Relaxed surfaces of MgF2 (P2/m)

Miller indices refer to the conventional cell with roughly a = 4.5 Å, b = 3.1 Å, c = 29.1 Å, beta = 93.2°. A slab's termination, or an adsorbate's site, needn't be the most stable one. Unless it was free, the lattice is the bulk crystal's, which may come from another functional.

A (103) slab (72 F and 36 Mg atoms), relaxed in r2SCAN+rVV10:
108
Lattice="3.0743 0 0 0 32.7718 0 0 0 26.4429" pbc="T T F"
F 0 11.996 7.091
F 1.537 9.34 7.45
F 0 6.756 7.789
F 1.537 4.117 7.998
Mg 1.537 11.278 7.989
F 0 1.451 8.172
F 1.537 31.55 8.344
Mg 0 8.642 8.509
F 0 28.876 8.513
F 1.537 26.202 8.675
Mg 1.537 5.974 8.784
F 0 23.524 8.828
Mg 0 3.3 8.977
F 1.537 13.064 9.009
F 1.537 20.843 8.961
F 0 18.127 9.129
Mg 1.537 0.625 9.15
F 0 10.516 9.158
F 1.537 15.538 9.249
Mg 0 14.193 9.289
Mg 0 30.722 9.324
F 1.537 7.833 9.537
Mg 1.537 28.048 9.492
Mg 0 25.374 9.652
F 0 5.139 9.773
Mg 1.537 22.697 9.802
Mg 0 20.017 9.933
F 1.537 2.46 9.951
Mg 1.537 17.335 10.125
F 0 32.558 10.121
F 1.537 29.882 10.291
F 0 27.203 10.455
F 1.537 24.522 10.61
F 0 21.834 10.754
F 1.537 19.177 10.899
F 0 13.902 11.185
F 0 16.736 11.27
F 1.537 11.494 11.569
F 0 8.853 11.72
F 1.537 6.178 11.891
F 0 3.502 12.076
F 1.537 0.832 12.253
Mg 1.537 13.305 12.35
F 0 30.929 12.424
Mg 0 10.662 12.521
F 1.537 28.252 12.605
Mg 1.537 8.008 12.673
F 0 25.582 12.784
Mg 0 5.343 12.857
F 1.537 22.921 12.934
Mg 1.537 2.672 13.045
F 1.537 15.126 13.059
F 0 20.23 13.103
Mg 0 0 13.221
Mg 0 16.386 13.221
F 0 12.542 13.34
F 1.537 17.646 13.384
Mg 1.537 30.1 13.398
F 1.537 9.85 13.509
Mg 0 27.429 13.586
F 0 7.189 13.659
F 1.537 4.52 13.838
Mg 1.537 24.763 13.769
Mg 0 22.11 13.922
F 0 1.842 14.019
Mg 1.537 19.467 14.093
F 1.537 31.94 14.19
F 0 29.269 14.366
F 1.537 26.594 14.552
F 0 23.919 14.723
F 1.537 21.278 14.874
F 0 16.036 15.173
F 0 18.87 15.257
F 1.537 13.595 15.544
F 0 10.938 15.689
F 1.537 8.249 15.833
F 0 5.569 15.988
F 1.537 2.89 16.152
F 0 0.213 16.322
Mg 1.537 15.437 16.318
Mg 0 12.755 16.51
F 1.537 30.311 16.492
Mg 1.537 10.074 16.641
F 0 27.633 16.67
Mg 0 7.398 16.791
F 1.537 24.939 16.906
Mg 1.537 4.724 16.951
Mg 0 2.049 17.119
F 1.537 17.234 17.194
Mg 0 18.579 17.154
F 0 14.645 17.314
F 0 22.256 17.285
Mg 1.537 32.147 17.293
F 1.537 19.708 17.434
F 1.537 11.929 17.482
Mg 0 29.472 17.466
F 0 9.248 17.615
Mg 1.537 26.798 17.659
F 1.537 6.57 17.768
F 0 3.896 17.93
Mg 0 24.13 17.934
F 1.537 1.222 18.099
F 0 31.32 18.271
F 1.537 28.655 18.445
Mg 1.537 21.494 18.454
F 0 26.016 18.654
F 1.537 23.431 18.993
F 0 20.775 19.352

A (016) slab (120 F and 60 Mg atoms), relaxed in r2SCAN+rVV10:
180
Lattice="4.4803 0 0 -1.6558 34.443 0 0 0 26.2188" pbc="T T F"
F 1.43 2.194 7.129
F 0.344 5.073 7.139
F 3.737 7.95 7.149
F 0.455 16.522 7.106
F -0.434 25.057 7.071
F 3.029 27.987 7.105
F 1.946 30.872 7.107
F 0.862 33.756 7.119
F 2.652 10.826 7.156
F 1.568 13.706 7.18
F 0.029 19.359 7.244
F 0.631 22.179 7.209
Mg 1.229 0.471 7.923
Mg 0.141 3.35 7.934
Mg 3.535 6.229 7.945
Mg -0.689 23.35 7.897
Mg 2.818 26.265 7.9
Mg 1.739 29.149 7.902
Mg 0.661 32.033 7.913
Mg 2.449 9.106 7.954
Mg 1.372 11.985 7.97
Mg 0.24 14.842 7.959
Mg -0.695 17.769 7.996
Mg 1.308 20.565 7.973
F 1.119 27.275 8.538
F 4.011 1.477 8.572
F 2.924 4.357 8.584
F 1.837 7.235 8.594
F 0.756 10.116 8.607
F -0.35 12.978 8.61
F 2.875 21.624 8.57
F 2.16 24.428 8.554
F 0.046 30.161 8.551
F -1.039 33.04 8.561
F 3.091 15.947 8.681
F 2.245 18.849 8.654
F 0.002 17.745 9.84
F 0.629 20.543 9.813
F -0.281 23.453 9.815
F 3.172 26.397 9.841
F 2.09 29.275 9.842
F 1.58 0.6 9.863
F 0.493 3.48 9.874
F 3.888 6.359 9.885
F 2.804 9.238 9.894
F 1.719 12.121 9.908
F 0.679 14.957 9.879
F 1.01 32.162 9.854
Mg -0.856 21.64 10.445
Mg -0.015 1.644 10.508
Mg 3.379 4.524 10.519
Mg 2.294 7.404 10.529
Mg 1.212 10.286 10.542
Mg 0.119 13.163 10.547
Mg 1.447 18.855 10.512
Mg 2.648 24.559 10.476
Mg 1.574 27.441 10.476
Mg 0.5 30.326 10.487
Mg -0.585 33.207 10.497
Mg 3.654 16.081 10.58
F 1.1 25.622 11.145
F 2.913 2.703 11.185
F 1.827 5.584 11.195
F 0.745 8.466 11.208
F -0.346 11.343 11.217
F 2.879 19.961 11.208
F 2.133 22.759 11.154
F 0.029 28.507 11.154
F -1.052 31.386 11.163
F 2.343 34.266 11.174
F 3.098 14.29 11.261
F 2.221 17.191 11.284
F 0.631 18.895 12.347
F 0.475 1.824 12.443
F -0.042 16.117 12.417
F -0.29 21.801 12.36
F 3.153 24.738 12.403
F 2.07 27.62 12.41
F 0.991 30.506 12.422
F -0.095 33.386 12.433
F 3.87 4.704 12.454
F 2.789 7.584 12.463
F 1.71 10.468 12.473
F 0.667 13.324 12.461
Mg -0.82 19.998 13.044
Mg 0 0 13.109
Mg 3.395 2.88 13.12
Mg 2.31 5.761 13.13
Mg 1.234 8.646 13.14
Mg 0.151 11.53 13.149
Mg 1.412 17.222 13.109
Mg 2.674 22.913 13.07
Mg 1.591 25.797 13.079
Mg 0.514 28.682 13.088
Mg -0.57 31.563 13.098
Mg 3.644 14.445 13.175
F 1.114 23.975 13.746
F 2.92 1.057 13.786
F 1.834 3.937 13.796
F 0.754 6.823 13.809
F -0.328 9.705 13.815
F 2.866 18.326 13.802
F 2.157 21.119 13.758
F 0.036 26.859 13.756
F -1.046 29.739 13.765
F 2.349 32.619 13.775
F 3.114 12.642 13.859
F 2.193 15.548 13.872
F 0.603 17.252 14.935
F 0.481 0.177 15.045
F -0.055 14.483 15.011
F -0.273 20.153 14.958
F 3.17 23.1 15.002
F 2.08 25.977 15.011
F 0.998 28.859 15.023
F -0.088 31.74 15.034
F 3.877 3.057 15.056
F 2.796 5.936 15.065
F 1.724 8.821 15.074
F 0.691 11.684 15.065
Mg -0.83 18.362 15.639
Mg 3.409 1.236 15.722
Mg 2.324 4.117 15.731
Mg 1.25 7.002 15.742
Mg 0.176 9.884 15.742
Mg 1.377 15.588 15.707
Mg 2.705 21.28 15.672
Mg 1.612 24.157 15.677
Mg 0.53 27.039 15.69
Mg -0.555 29.919 15.7
Mg 2.839 32.799 15.711
Mg 3.681 12.803 15.774
F 2.145 19.486 16.34
F 1.105 22.322 16.311
F 0.021 25.205 16.325
F -1.063 28.084 16.334
F 2.332 30.964 16.344
F 1.815 2.282 16.365
F 0.734 5.168 16.377
F -0.347 8.046 16.378
F 3.105 10.99 16.404
F 2.196 13.9 16.406
F 2.823 16.698 16.379
F 1.245 33.843 16.356
F -0.267 18.496 17.538
F -0.051 12.819 17.649
F 0.579 15.595 17.565
F 3.174 21.465 17.609
F 2.069 24.327 17.611
F 0.987 27.208 17.624
F -0.1 30.086 17.635
F -1.187 32.966 17.646
F 3.863 1.403 17.658
F 2.779 4.282 17.667
F 1.705 7.168 17.68
F 0.665 10.015 17.665
Mg 1.517 13.878 18.246
Mg 3.52 16.674 18.223
Mg 1.453 22.458 18.249
Mg 2.164 2.41 18.306
Mg 1.085 5.294 18.316
Mg 0.006 8.178 18.319
Mg 3.514 11.093 18.322
Mg 2.584 19.601 18.26
Mg 0.376 25.337 18.264
Mg -0.711 28.215 18.274
Mg 2.683 31.093 18.285
Mg 1.596 33.972 18.296
F 2.193 12.264 19.01
F 2.795 15.084 18.975
F 1.256 20.737 19.039
F 1.962 0.687 19.1
F 0.878 3.571 19.112
F -0.204 6.456 19.114
F 3.258 9.387 19.148
F 2.37 17.921 19.113
F 0.172 23.617 19.063
F -0.912 26.493 19.07
F 2.481 29.37 19.08
F 1.394 32.249 19.09

A (102) slab (72 F and 36 Mg atoms), relaxed in r2SCAN+rVV10 with the first 39 atoms held:
108
Lattice="3.0743 0 0 0 30.9644 0 0 0 26.9372" pbc="T T F"
F 1.537 14.397 11.36
F 0 17.006 11.369
F 1.537 19.72 11.472
F 0 22.383 11.66
F 1.537 25.05 11.843
F 0 27.715 12.031
F 1.537 30.38 12.219
Mg 1.537 16.113 12.284
Mg 0 18.773 12.335
F 0 2.081 12.406
Mg 1.537 21.433 12.517
F 1.537 4.743 12.592
Mg 0 24.098 12.698
F 0 7.407 12.77
F 0 12.463 12.784
F 1.537 10.018 12.915
Mg 1.537 26.763 12.885
Mg 0 29.428 13.073
F 1.537 17.874 13.231
Mg 1.537 1.129 13.261
Mg 0 3.794 13.448
F 0 15.429 13.362
F 0 20.485 13.376
Mg 1.537 6.459 13.629
F 1.537 23.149 13.554
F 0 25.811 13.74
Mg 0 9.119 13.811
Mg 1.537 11.779 13.862
F 1.537 28.476 13.927
F 0 0.177 14.115
F 1.537 2.842 14.303
F 0 5.509 14.486
F 1.537 8.172 14.674
F 0 10.886 14.777
F 1.537 13.496 14.786
Mg 0 14.714 15.177
F 1.537 15.933 15.568
F 0 18.542 15.577
F 1.537 21.256 15.681
F 0 15.499 7.223
F 1.537 18.259 7.263
F 0 20.934 7.464
F 1.537 23.596 7.668
F 0 26.256 7.866
Mg 0 17.353 8.146
F 1.537 28.919 8.062
Mg 1.537 14.698 8.245
F 0 0.616 8.259
Mg 1.537 20.004 8.329
F 1.537 3.268 8.445
F 0 11.133 8.367
F 1.537 8.491 8.518
Mg 0 22.659 8.529
F 0 5.896 8.566
Mg 1.537 25.317 8.729
Mg 0 27.978 8.923
F 0 13.902 9.119
F 1.537 16.456 9.058
Mg 1.537 30.641 9.119
F 0 19.034 9.171
Mg 0 2.343 9.313
Mg 1.537 10.368 9.271
F 1.537 21.686 9.371
Mg 1.537 5.015 9.468
Mg 0 7.692 9.5
F 0 24.345 9.573
F 1.537 27.008 9.769
F 0 29.67 9.965
F 1.537 1.37 10.163
F 0 4.052 10.34
F 0 9.488 10.327
F 1.537 6.765 10.427
F 1.537 11.99 10.499
Mg 0 13.091 10.964
F 0 23.918 15.836
F 1.537 26.58 16.009
F 0 29.241 16.194
F 1.537 0.938 16.38
Mg 1.537 17.654 16.518
F 0 3.6 16.563
Mg 0 20.318 16.552
F 1.537 6.265 16.739
Mg 1.537 22.977 16.706
F 0 8.942 16.909
Mg 0 25.635 16.867
F 0 14.031 17.011
Mg 1.537 28.294 17.047
F 1.537 11.578 17.079
Mg 0 30.955 17.231
Mg 1.537 2.653 17.414
F 1.537 19.421 17.444
Mg 0 5.318 17.59
F 0 16.978 17.628
F 0 22.041 17.573
F 1.537 24.69 17.736
Mg 1.537 7.985 17.756
Mg 0 10.648 17.945
F 0 27.343 17.911
Mg 1.537 13.311 18.077
F 1.537 30.001 18.095
F 0 1.7 18.279
F 1.537 4.368 18.459
F 0 7.04 18.628
F 1.537 9.701 18.814
F 0 12.388 18.972
F 1.537 14.938 19.14
Mg 0 16.303 19.46
F 1.537 17.169 20.149

A (101) slab (72 F and 36 Mg atoms), relaxed in r2SCAN+rVV10:
108
Lattice="3.0743 0 0 0 29.7277 0 0 0 29.9793" pbc="T T F"
F 0 17.773 7.307
F 1.537 20.469 7.671
Mg 1.537 16.811 8.231
F 0 23.083 8.224
Mg 0 19.454 8.436
F 0 15.721 8.66
F 1.537 25.674 8.809
Mg 1.537 22.035 8.959
F 1.537 18.457 9.233
F 0 28.259 9.395
Mg 0 24.615 9.528
F 0 20.981 9.668
F 1.537 13.722 9.882
F 1.537 1.123 9.964
Mg 1.537 27.198 10.114
F 1.537 23.549 10.227
Mg 0 14.664 10.422
F 0 3.722 10.528
Mg 0 0.064 10.686
F 0 26.127 10.811
F 1.537 16.08 10.882
F 1.537 6.316 11.095
Mg 1.537 2.663 11.249
F 1.537 28.724 11.389
F 0 18.566 11.511
F 0 8.894 11.646
Mg 0 5.262 11.815
F 0 1.598 11.957
F 1.537 21.217 12.048
F 1.537 11.45 12.097
F 0 13.949 12.249
Mg 1.537 17.499 12.247
Mg 1.537 7.861 12.379
F 1.537 4.195 12.523
F 0 23.831 12.607
Mg 0 20.137 12.775
Mg 0 10.472 12.884
F 0 6.791 13.092
F 1.537 26.469 13.148
Mg 1.537 13.111 13.208
F 0 16.67 13.22
Mg 1.537 22.764 13.333
F 1.537 19.103 13.484
F 1.537 9.416 13.635
F 0 29.102 13.712
Mg 0 25.402 13.864
F 0 12.118 14.037
F 0 21.699 14.034
F 1.537 1.994 14.291
F 1.537 14.634 14.441
Mg 1.537 28.031 14.416
F 1.537 24.343 14.573
F 0 4.609 14.861
Mg 0 0.925 14.99
Mg 0 15.789 14.99
F 0 26.968 15.119
F 1.537 7.234 15.406
F 1.537 16.943 15.538
Mg 1.537 3.546 15.563
F 1.537 29.583 15.689
F 0 9.878 15.945
F 0 19.459 15.943
Mg 0 6.176 16.115
F 0 2.475 16.267
F 1.537 22.161 16.345
F 1.537 12.474 16.495
Mg 1.537 8.813 16.647
F 1.537 5.108 16.831
F 0 14.907 16.759
Mg 1.537 18.466 16.772
F 0 24.786 16.887
Mg 0 21.105 17.095
Mg 0 11.44 17.205
F 0 7.746 17.372
F 1.537 27.383 17.456
Mg 1.537 23.716 17.6
Mg 1.537 14.079 17.732
F 0 17.628 17.73
F 1.537 10.36 17.931
F 1.537 20.128 17.882
F 0 0.252 18.023
Mg 0 26.315 18.165
F 0 22.683 18.333
F 0 13.011 18.468
F 1.537 2.853 18.59
Mg 1.537 28.914 18.73
F 1.537 25.261 18.884
F 1.537 15.497 19.097
F 0 5.451 19.169
Mg 0 1.785 19.293
F 0 27.856 19.451
Mg 0 16.913 19.557
F 1.537 8.029 19.752
Mg 1.537 4.379 19.865
F 1.537 0.726 20.015
F 1.537 17.856 20.097
F 0 10.596 20.311
Mg 0 6.962 20.451
F 0 3.319 20.585
F 1.537 13.12 20.746
Mg 1.537 9.542 21.02
F 1.537 5.903 21.171
F 0 15.857 21.319
Mg 0 12.123 21.544
Mg 1.537 14.766 21.748
F 0 8.495 21.755
F 1.537 11.108 22.309
F 0 13.804 22.672

A (11-2) slab (120 F and 60 Mg atoms), relaxed in r2SCAN+rVV10 with the first 73 atoms held:
180
Lattice="5.4336 0 0 -4.8441 29.3797 0 0 0 28.6724" pbc="T T F"
Mg 3.828 7.879 11.931
F -0.644 26.195 11.878
Mg 0.401 17.508 11.954
F 0.141 28.621 12.077
Mg 2.065 10.383 12.236
F -2.412 28.701 12.179
Mg -2.314 15.225 12.279
Mg -1.26 20.066 12.322
F 3.217 1.748 12.378
F 0.664 1.828 12.48
Mg 0.404 12.942 12.604
Mg -3.023 22.571 12.627
F 1.449 4.255 12.68
F 4.329 4.335 12.781
F -1.111 16.622 12.915
Mg 0.647 25.08 12.931
F -0.317 6.76 12.983
F 1.602 16.341 12.952
F 2.563 6.845 13.084
Mg -1.121 27.586 13.233
F 3.355 9.269 13.289
F 0.795 9.349 13.386
F -0.012 18.871 13.356
F -2.57 19.062 13.439
Mg 1.955 0.713 13.534
F 1.636 11.744 13.628
F -0.922 11.935 13.711
F -1.729 21.457 13.682
Mg 0.186 3.22 13.835
F 1.144 21.537 13.779
F -3.498 23.961 13.983
Mg 3.852 5.726 14.136
F 2.897 14.465 14.116
F -0.617 24.046 14.085
F 0.176 14.184 14.153
F 0.171 26.471 14.286
Mg 2.089 8.235 14.441
F -2.383 26.552 14.388
Mg -1.338 17.864 14.463
F -1.598 28.978 14.587
Mg 0.326 10.74 14.746
F -4.151 29.058 14.689
Mg 1.38 15.581 14.789
Mg -3 20.423 14.831
F 1.478 2.105 14.888
F 4.358 2.185 14.99
Mg -1.336 13.298 15.114
Mg 0.671 22.927 15.136
F -0.291 4.611 15.189
F 2.589 4.691 15.291
F 2.584 16.978 15.424
Mg -1.092 25.437 15.441
F 3.377 7.116 15.492
F -0.137 16.698 15.461
F 0.824 7.201 15.594
Mg -2.86 27.943 15.742
F 1.616 9.625 15.798
F -0.945 9.706 15.895
F -1.751 19.228 15.866
F 1.124 19.418 15.949
Mg 0.215 1.07 16.043
F -0.104 12.101 16.138
F 2.772 12.292 16.221
F -3.469 21.813 16.192
Mg 3.88 3.576 16.344
F -0.595 21.894 16.288
F 0.197 24.318 16.493
Mg 2.113 6.083 16.646
F 1.158 14.822 16.625
F -2.356 24.403 16.594
F -1.563 14.541 16.662
F -1.569 26.828 16.796
Mg 2.356 18.221 16.973
F -2.909 28.86 7.618
F 0.481 2.314 7.841
F 4.178 4.854 8.148
F 2.428 7.351 8.447
Mg 0.974 0.722 8.76
F 0.62 9.891 8.801
F 3.317 11.266 8.845
F -3.049 19.211 8.848
Mg -2.475 27.456 8.828
Mg 4.702 3.242 9.001
F 0.772 21.961 9.106
F -1.868 13.989 9.163
F -3.838 26.005 9.166
Mg 2.933 5.732 9.296
F 0.782 13.431 9.279
F -1.903 23.373 9.266
F -1.29 26.006 9.446
Mg 1.209 8.273 9.574
F -1.006 28.389 9.697
Mg 2.418 12.647 9.841
F -3.839 28.43 9.844
F 4.876 1.436 9.879
Mg -0.707 10.652 9.928
Mg -0.349 14.809 9.881
F 2.246 1.387 10.046
Mg -2.65 17.797 10.029
Mg 1.486 20.468 10.002
F 3.11 3.875 10.132
F 0.753 16.43 10.297
Mg -0.467 22.745 10.324
Mg -2.64 24.829 10.287
F 0.463 3.874 10.374
F 1.345 6.385 10.43
F -1.937 16.129 10.499
Mg 0.372 27.084 10.477
F 4.108 6.348 10.694
F -0.375 8.845 10.793
F 2.391 8.893 10.973
F -1.127 18.597 10.975
Mg 3.742 0.403 11.061
F 1.562 18.783 11.131
F 0.697 11.45 11.189
Mg 1.937 2.88 11.317
F 3.394 11.448 11.268
F -0.006 21.055 11.257
F -2.636 21.155 11.268
F 1.031 23.582 11.455
Mg 0.176 5.395 11.622
F 1.926 13.804 11.638
F -3.571 25.978 11.645
F -0.77 14.152 11.676
F -1.7 23.657 11.673
Mg 0.339 8.58 16.942
F 4.334 0.013 17.016
F -4.086 27.056 17.034
F 1.63 0.089 17.16
F -0.145 2.547 17.342
Mg -1.393 11.098 17.259
Mg -0.338 15.97 17.31
Mg 0.61 20.729 17.337
F 2.622 2.663 17.469
F 3.613 5.125 17.574
Mg 2.477 13.685 17.649
Mg -1.153 23.22 17.607
F 0.942 5.1 17.863
F 1.836 7.62 17.886
F -1.908 17.003 17.9
F 0.851 17.358 17.946
F -0.818 7.6 18.155
F 0.077 10.08 18.237
Mg -2.628 25.911 18.204
F -0.71 19.629 18.286
Mg 3.037 0.927 18.358
F 1.301 12.406 18.432
F 1.977 19.666 18.43
Mg 0.311 28.132 18.395
F 2.905 10.084 18.455
F -1.458 12.596 18.595
F 0.286 22.167 18.647
Mg 1.064 3.223 18.706
F -2.353 22.163 18.693
F -3.853 24.538 18.833
Mg -0.659 5.74 18.979
F -1.252 24.568 18.987
F -0.733 15.052 19.084
F -1.014 26.935 19.241
Mg 3.025 8.224 19.271
F 2.007 14.746 19.304
F 4.399 0.182 19.431
F 1.746 1.672 19.538
Mg 1.344 10.728 19.535
Mg 0.091 13.413 19.522
F -3.902 26.966 19.508
Mg -2.292 16.362 19.712
Mg 0.389 18.533 19.718
Mg -1.976 20.459 19.656
F -0.185 4.111 19.822
Mg 1.579 22.841 19.924
Mg 0.209 25.502 19.863
F 3.53 6.611 20.128
F 2.006 17.731 20.321
F 1.8 9.123 20.433
F -0.775 17.207 20.404
F 0.47 11.993 20.71
F -0.496 19.933 20.699
F -3.242 21.288 20.812
F 0.642 24.098 21.061

A (001) slab (24 F and 12 Mg atoms), relaxed in r2SCAN+rVV10 with the first 24 atoms held:
36
Lattice="3.0743 0 0 0 4.4803 0 0 0 43.2302" pbc="T T F"
Mg 1.537 0.826 12.925
F 0 1.38 14.077
F 1.537 3.813 14.254
Mg 0 4.346 15.406
F 1.537 0.352 16.591
F 0 2.782 16.657
Mg 1.537 3.263 17.842
F 0 3.743 19.028
F 1.537 1.701 19.098
Mg 0 2.179 20.284
F 0 0.614 21.536
F 1.537 2.656 21.471
Mg 1.537 1.09 22.723
F 0 1.566 23.91
F 1.537 4.004 23.975
Mg 0 0 25.162
F 1.537 0.476 26.349
F 0 2.914 26.414
Mg 1.537 3.39 27.601
F 0 3.866 28.789
F 1.537 1.824 28.854
Mg 0 2.301 30.041
F 1.537 2.779 31.226
F 0 0.738 31.296
F 0 0.175 7.283
Mg 1.537 0.765 8.244
F 0 1.788 9.14
F 1.537 3.969 9.695
Mg 0 3.083 10.604
F 1.537 2.238 11.571
F 0 0.019 11.944
Mg 1.537 1.216 32.489
F 1.537 4 33.493
F 0 1.592 33.787
Mg 0 4.252 34.811
F 1.537 4.286 35.919

A (10-4) slab (72 F and 36 Mg atoms), relaxed in r2SCAN+rVV10 with the first 38 atoms held:
108
Lattice="3.0743 0 0 0 33.3263 0 0 0 26.0059" pbc="T T F"
F 1.537 20.468 11.025
F 1.537 23.311 11.07
Mg 0 24.58 11.234
F 1.537 25.848 11.399
F 1.537 28.692 11.444
Mg 0 29.96 11.607
F 1.537 0.749 11.815
F 1.537 31.229 11.768
Mg 0 2.021 11.969
F 1.537 6.324 12.011
F 1.537 3.287 12.065
Mg 1.537 9.929 12.361
F 0 11.205 12.441
F 0 8.665 12.547
F 0 14.141 12.476
Mg 1.537 15.41 12.635
F 0 16.679 12.795
F 0 19.528 12.839
Mg 1.537 20.796 13.003
Mg 0 6.823 13.19
F 0 22.065 13.167
F 0 24.908 13.212
Mg 1.537 26.177 13.376
F 0 27.445 13.54
F 0 30.294 13.584
Mg 1.537 31.563 13.744
F 0 4.982 13.833
F 0 2.442 13.939
F 0 32.832 13.903
Mg 1.537 3.718 14.018
F 1.537 10.36 14.314
F 1.537 7.322 14.368
Mg 0 11.625 14.41
F 1.537 12.897 14.565
F 1.537 15.744 14.611
Mg 0 17.012 14.772
F 1.537 18.281 14.935
F 1.537 21.125 14.981
F 1.537 24.65 7.39
F 1.537 27.144 7.413
Mg 0 25.947 7.781
F 1.537 30.011 7.761
F 1.537 32.508 7.814
F 1.537 2.083 8.135
F 1.537 8.458 8.08
Mg 0 31.29 8.163
F 1.537 4.586 8.299
F 0 10.738 8.456
Mg 0 3.326 8.581
F 0 13.186 8.586
F 0 16.163 8.609
F 0 22.185 8.578
Mg 1.537 11.882 8.728
Mg 1.537 23.209 8.9
Mg 1.537 17.234 9.027
F 0 18.612 8.971
Mg 0 8.8 9.129
Mg 1.537 28.483 9.235
F 0 24.621 9.33
F 0 27.308 9.367
Mg 1.537 0.471 9.62
F 0 29.86 9.665
F 0 6.936 9.81
F 0 32.582 9.769
F 0 1.797 10.02
Mg 1.537 5.699 10.109
F 0 4.446 10.273
F 1.537 9.554 10.401
F 1.537 12.569 10.528
Mg 0 13.85 10.506
F 1.537 15.123 10.634
F 1.537 17.892 10.874
Mg 0 19.193 10.881
Mg 0 22.408 15.129
F 1.537 23.707 15.122
F 1.537 26.489 15.381
Mg 0 27.781 15.533
F 1.537 29.066 15.485
F 1.537 31.816 15.734
F 1.537 1.045 15.855
Mg 0 33.096 15.893
F 1.537 4.074 15.981
F 0 9.176 16.105
Mg 1.537 7.93 16.27
F 0 11.81 16.359
F 0 6.69 16.562
F 0 14.332 16.625
F 0 16.989 16.677
Mg 1.537 13.137 16.775
F 0 23.004 17.026
Mg 1.537 24.395 16.965
Mg 1.537 18.391 17.111
Mg 0 4.838 17.254
Mg 1.537 29.842 17.3
F 0 19.413 17.44
F 0 25.451 17.397
F 0 28.477 17.409
Mg 1.537 1.767 17.646
F 0 30.926 17.715
F 0 0.465 17.801
Mg 0 10.291 17.798
F 0 2.907 17.924
F 1.537 9.028 18.079
F 1.537 11.53 18.248
Mg 0 15.643 18.218
F 1.537 5.181 18.301
F 1.537 14.428 18.579
F 1.537 16.927 18.616

A (001) slab (24 F and 12 Mg atoms), relaxed in r2SCAN+rVV10 with the first 26 atoms held:
36
Lattice="3.0743 0 0 0 4.4803 0 0 0 43.3428" pbc="T T F"
F 1.537 1.824 12.038
F 0 3.866 11.973
Mg 0 2.301 13.225
F 1.537 2.779 14.411
F 0 0.738 14.481
Mg 1.537 1.217 15.667
F 0 1.698 16.852
F 1.537 4.128 16.918
Mg 0 0.134 18.104
F 1.537 0.668 19.255
F 0 3.1 19.432
Mg 1.537 3.654 20.585
F 0 4.433 21.597
F 1.537 2.197 21.88
Mg 0 1.412 22.891
F 1.537 0.627 23.902
F 0 2.872 24.185
Mg 1.537 3.651 25.197
F 0 4.204 26.349
F 1.537 2.157 26.527
Mg 0 2.69 27.678
F 0 1.126 28.93
F 1.537 3.177 28.863
Mg 1.537 1.607 30.115
F 0 2.087 31.301
F 1.537 0.045 31.371
F 1.537 0.299 7.346
Mg 0 0.34 8.453
F 0 3.009 9.483
F 1.537 0.602 9.77
Mg 1.537 3.39 10.78
Mg 0 0.523 32.562
F 0 3.309 33.569
F 1.537 0.904 33.861
Mg 1.537 3.566 34.886
F 0 3.605 35.993

A (10-4) slab (72 F and 36 Mg atoms), relaxed in r2SCAN+rVV10 with the first 42 atoms held:
108
Lattice="3.0743 0 0 0 33.3263 0 0 0 26.0048" pbc="T T F"
F 1.537 9.509 10.827
F 1.537 12.547 10.774
Mg 0 13.812 10.87
F 1.537 15.084 11.024
F 1.537 17.931 11.07
Mg 0 19.199 11.231
F 1.537 20.468 11.395
F 1.537 23.311 11.44
Mg 0 24.58 11.604
F 1.537 25.848 11.768
F 1.537 28.692 11.814
Mg 0 29.96 11.977
F 1.537 31.229 12.138
F 1.537 0.749 12.184
Mg 0 2.021 12.339
F 1.537 3.287 12.435
F 1.537 6.324 12.381
Mg 1.537 9.929 12.731
F 0 11.205 12.81
F 0 14.141 12.846
F 0 8.665 12.917
Mg 1.537 15.41 13.005
F 0 16.679 13.165
F 0 19.528 13.209
Mg 1.537 20.796 13.373
F 0 22.065 13.537
Mg 0 6.823 13.559
F 0 24.908 13.582
Mg 1.537 26.177 13.746
F 0 27.445 13.91
F 0 30.294 13.954
Mg 1.537 31.563 14.114
F 0 4.982 14.202
F 0 2.442 14.308
F 0 32.832 14.273
Mg 1.537 3.718 14.388
F 1.537 7.322 14.738
F 1.537 10.36 14.684
Mg 0 11.625 14.78
F 1.537 12.897 14.934
F 1.537 15.744 14.981
Mg 0 17.012 15.142
F 1.537 19.19 7.385
F 1.537 21.679 7.366
Mg 0 20.516 7.752
F 1.537 24.559 7.759
F 1.537 27.049 7.767
Mg 0 25.871 8.138
F 1.537 29.938 8.135
F 1.537 32.437 8.155
F 1.537 2.047 8.508
F 1.537 8.516 8.47
Mg 0 31.241 8.52
F 0 16.763 8.627
F 1.537 4.556 8.658
F 0 10.784 8.809
F 0 13.257 8.862
Mg 1.537 17.805 8.917
Mg 0 3.308 8.951
Mg 1.537 11.953 8.963
Mg 1.537 23.097 9.244
F 0 19.228 9.326
F 0 21.929 9.33
Mg 0 8.829 9.535
Mg 1.537 28.444 9.619
F 0 24.495 9.669
F 0 27.255 9.727
Mg 1.537 0.462 9.989
F 0 29.828 10.038
F 0 32.571 10.114
F 0 6.933 10.158
F 0 1.788 10.393
Mg 1.537 5.703 10.476
F 0 4.444 10.634
F 1.537 18.315 15.121
F 1.537 21.116 15.377
Mg 0 22.415 15.533
F 1.537 23.699 15.469
F 1.537 26.455 15.741
Mg 0 27.755 15.927
F 1.537 29.032 15.852
F 1.537 31.786 16.097
F 1.537 1.015 16.229
Mg 0 33.071 16.275
F 1.537 4.04 16.357
F 0 9.112 16.473
Mg 1.537 7.889 16.644
F 0 11.689 16.689
F 0 6.64 16.929
F 0 17.621 17.029
Mg 1.537 19.016 16.962
Mg 1.537 13.041 17.127
Mg 1.537 24.509 17.278
F 0 20.072 17.389
F 0 23.133 17.394
F 0 14.076 17.463
Mg 0 4.807 17.634
Mg 1.537 29.864 17.648
F 0 25.582 17.711
F 0 28.504 17.784
Mg 1.537 1.75 18.017
F 0 30.952 18.062
F 0 0.446 18.176
Mg 0 10.253 18.155
F 0 2.882 18.303
F 1.537 8.997 18.45
F 1.537 11.505 18.611
F 1.537 5.144 18.682
